Relaxed surfaces of BaNaHfSbO6 (F-43m)

Miller indices refer to the conventional cell with roughly a = 8.1 Å. A slab's termination, or an adsorbate's site, needn't be the most stable one. Unless it was free, the lattice is the bulk crystal's, which may come from another functional.

A (100) slab (3 Ba, 3 Hf, 3 Na, 18 O and 3 Sb atoms), relaxed in r2SCAN with the first 10 atoms held:
30
Lattice="5.735 0 0 0 5.735 0 0 0 25.9822" pbc="T T F"
Sb 2.867 0 11.955
O 1.465 1.403 11.955
O 4.27 1.403 11.955
Hf 0 2.867 11.955
O 1.465 4.332 11.955
O 4.27 4.332 11.955
O 2.867 0 13.939
Na 0 0 13.983
O 0 2.867 14.027
Ba 2.867 2.867 13.983
O 1.382 1.455 7.774
O 4.353 1.455 7.774
O 1.382 4.28 7.774
O 4.353 4.28 7.774
Hf 2.867 0 7.934
Sb 0 2.867 7.942
Ba 0 0 9.942
O 2.867 0 9.881
O 0 2.867 9.852
Na 2.867 2.867 10.169
O 1.402 1.467 15.974
O 4.333 1.467 15.974
O 1.402 4.268 15.974
O 4.333 4.268 15.974
Hf 2.867 0 16.139
Sb 0 2.867 16.085
Na 2.867 2.867 17.699
O 0 2.867 18.016
Ba 0 0 18.109
O 2.867 0 18.075

A (110) slab (4 Ba, 4 Hf, 4 Na, 24 O and 4 Sb atoms), relaxed in r2SCAN:
40
Lattice="5.735 0 0 0 8.1105 0 0 0 27.3323" pbc="T T F"
O 1.522 1.892 8.288
O 1.683 6.194 8.354
Ba 2.861 4.048 8.85
O 5.608 4.002 9.158
Na 2.858 8.082 9.175
O 5.509 0.039 9.498
Sb 0.113 2.016 9.522
Hf 0.184 6.104 9.505
O 4.106 2.086 10.461
O 4.024 6.016 10.595
O 1.171 2.17 11.114
O 1.218 5.971 11.153
Hf 2.93 2.063 12.21
Sb 2.928 6.063 12.206
O 2.921 8.071 12.189
O 2.843 4.092 12.297
Ba 0.04 8.109 12.319
Na 0.079 4.079 12.386
O 4.546 2.124 13.517
O 4.489 5.994 13.456
O 1.678 6.179 13.816
O 1.621 1.939 13.876
Na 2.947 0.024 14.947
O 5.71 0.037 15.036
Ba 2.908 4.054 15.013
Sb 0.06 2.008 15.126
O 0.053 4.016 15.143
Hf 0.062 6.119 15.122
O 4.086 1.916 16.179
O 4.039 6.225 16.219
O 1.156 1.961 16.738
O 1.239 6.142 16.872
Hf 3.052 2.048 17.828
O 2.641 4.095 17.835
Sb 2.98 6.071 17.81
Na 5.725 4.027 18.158
O 2.741 8.057 18.175
Ba 5.729 8.103 18.482
O 4.551 2.139 18.978
O 4.39 5.947 19.044

A (311) slab (5 Ba, 5 Hf, 5 Na, 30 O and 5 Sb atoms), relaxed in r2SCAN with the first 16 atoms held:
50
Lattice="5.735 0 0 -2.8675 9.5104 0 0 0 28.0802" pbc="T T F"
Hf 2.867 6.052 12.219
O 0 2.613 12.791
Na 2.867 2.594 12.831
O -1.403 7.377 12.844
O 1.403 7.377 12.844
Sb 0 8.646 13.442
O 1.465 0.404 14.04
O 4.27 0.404 14.04
Ba 0 5.187 14.053
O 2.867 5.169 14.093
Hf 0 1.729 14.665
O 0 7.8 15.236
O 1.465 3.054 15.289
O 4.27 3.054 15.289
Na 2.867 7.781 15.276
Sb 2.867 4.323 15.887
O 2.867 1.996 8.04
Na 0 1.981 8.313
Sb 2.867 7.868 8.572
Ba 2.867 4.243 9.085
O -1.485 9.068 9.122
O 1.485 9.068 9.122
O 0 4.261 9.198
Hf 2.867 0.926 9.623
O 2.867 6.887 10.279
O 1.407 2.173 10.466
O 4.328 2.173 10.466
Na 0 6.981 10.707
Sb 0 3.487 10.971
Ba 0 0.054 11.597
O -1.403 4.749 11.631
O 1.403 4.749 11.631
O 0 9.436 11.656
Ba 2.867 0.744 16.386
O 0 0.831 16.541
O -1.481 5.538 16.536
O 1.481 5.538 16.536
Hf 0 6.805 17.298
Na 0 3.742 17.59
O 2.867 3.386 17.748
O -1.518 8.172 17.899
O 1.518 8.172 17.899
Sb 2.867 9.507 18.252
O 0 5.798 18.899
O 1.35 1.117 19.068
O 4.385 1.117 19.068
Ba 2.867 5.865 19.243
Hf 2.867 2.35 19.409
O 2.111 3.747 20.665
O 3.624 3.747 20.665

A (211) slab (7 Ba, 7 Hf, 7 Na, 42 O and 7 Sb atoms), relaxed in r2SCAN with the first 26 atoms held:
70
Lattice="5.735 0 0 0 14.0477 0 0 0 27.4248" pbc="T T F"
O 2.867 7.049 12.021
Ba 0 0 12.057
Sb 0 3.512 12.057
Na 0 7.024 12.057
Hf 0 10.536 12.057
O 2.867 14.022 12.093
O 1.403 4.657 12.867
O 4.332 4.657 12.867
O 1.465 11.732 12.903
O 4.27 11.732 12.903
Na 2.867 2.341 13.712
O 0 2.367 13.676
Hf 2.867 5.853 13.712
O 0 9.34 13.748
Ba 2.867 9.365 13.712
Sb 2.867 12.877 13.712
O 1.465 14.022 14.522
O 4.27 14.022 14.522
O 1.403 7.049 14.558
O 4.332 7.049 14.558
O 2.867 11.732 15.332
Hf 0 1.171 15.368
Ba 0 4.683 15.368
O 2.867 4.657 15.404
Sb 0 8.195 15.368
Na 0 11.706 15.368
Na 4.365 3.235 7.265
O 5.349 5.16 7.389
O 0.006 11.977 7.364
Ba 0.131 9.555 8.532
O 3.023 2.596 8.858
O 2.796 9.588 8.935
Sb 5.702 13.004 8.884
Hf 0.014 5.996 8.99
O 1.685 7.005 9.339
O 1.322 0.102 9.446
O 4.13 13.793 9.525
O 4.408 7.265 9.621
Hf 2.863 1.319 10.257
O 0.144 11.662 10.26
Ba 2.883 4.634 10.414
Sb 2.864 8.304 10.361
O 0.002 4.709 10.464
Na 2.89 11.657 10.601
O 1.284 9.176 11.208
O 4.343 2.343 11.313
O 1.442 2.411 11.288
O 4.17 9.462 11.297
O 4.245 2.343 16.097
O 4.293 9.295 16.134
O 1.427 2.388 16.179
O 1.297 9.429 16.168
Na 2.9 7.05 16.944
Ba 2.853 0.044 16.985
O 5.725 13.902 17.033
Sb 2.885 3.432 17.082
O 5.723 7.098 17.059
Hf 2.866 10.32 17.136
O 4.363 4.524 17.873
O 1.67 4.777 17.87
O 4.383 11.525 18.075
O 1.556 11.744 18.232
O 2.913 2.147 18.492
Hf 0.065 5.702 18.469
O 2.768 9.017 18.517
Sb 5.731 12.745 18.545
Ba 0.085 9.079 19.068
Na 4.961 1.957 19.357
O 0.018 6.814 19.968
O 5.442 13.824 19.992
